Relaxed point defects in HfSi2 (Cmcm)

Each is one defect in a periodic cell, named by the atoms that it adds and removes. Nearby atoms may have rearranged, and its site needn't be the most stable one. Unless it was free, the lattice is the bulk crystal's, which may come from another functional.

Ga in place of one Si atom (GaHf18Si35), relaxed in r2SCAN:
54
Lattice="-5.4832 7.2934 -3.6424 5.4832 7.2934 -3.6424 -1.8277 -7.2934 -7.2848" pbc="T T T"
Si -3.649 3.656 -11.837
Si 0.002 3.654 -11.838
Hf -1.823 5.757 -11.835
Si -5.487 -0.764 -10.021
Si -1.824 -0.768 -10.015
Si 1.841 -0.765 -10.02
Hf -3.648 1.547 -10.016
Hf 0.002 1.547 -10.016
Si -1.823 3.648 -10.015
Si -5.473 3.66 -10.015
Si 1.828 3.661 -10.014
Si -3.662 6.525 -10.017
Si 0.015 6.524 -10.016
Hf -1.823 8.838 -10.014
Si -1.824 -3.628 -8.201
Hf -3.678 -1.543 -8.225
Hf 0.031 -1.544 -8.228
Si -5.478 0.782 -8.196
Si -1.823 0.752 -8.185
Si 1.833 0.783 -8.196
Si -3.649 3.655 -8.192
Si 0.001 3.654 -8.192
Si 3.66 3.664 -8.185
Hf 1.807 5.75 -8.162
Hf -1.824 5.757 -8.198
Si 0.006 8.069 -8.192
Si -1.822 10.947 -8.196
Hf 0.006 13.048 -8.195
Hf -1.823 -5.731 -6.374
Ga -1.823 -0.87 -6.373
Hf -3.658 1.554 -6.372
Hf 0.012 1.555 -6.372
Si -5.472 3.641 -6.369
Si -1.823 3.649 -6.373
Si 1.828 3.641 -6.369
Si -3.644 6.525 -6.366
Si -0.004 6.52 -6.367
Si 3.661 6.526 -6.371
Hf -1.821 8.84 -6.372
Hf 1.833 8.837 -6.371
Si 0.007 10.939 -6.374
Si -1.823 0.751 -4.56
Si -3.651 3.652 -4.551
Si 0.003 3.653 -4.551
Hf 1.833 5.754 -4.55
Si -3.651 8.084 -4.551
Si 0.005 8.072 -4.552
Si 3.662 8.077 -4.55
Hf 0.031 -1.542 -4.52
Si 1.831 0.777 -4.55
Hf -1.825 5.754 -4.548
Hf 0.002 1.546 -2.73
Si -1.826 3.643 -2.733
Si 1.834 3.643 -2.735
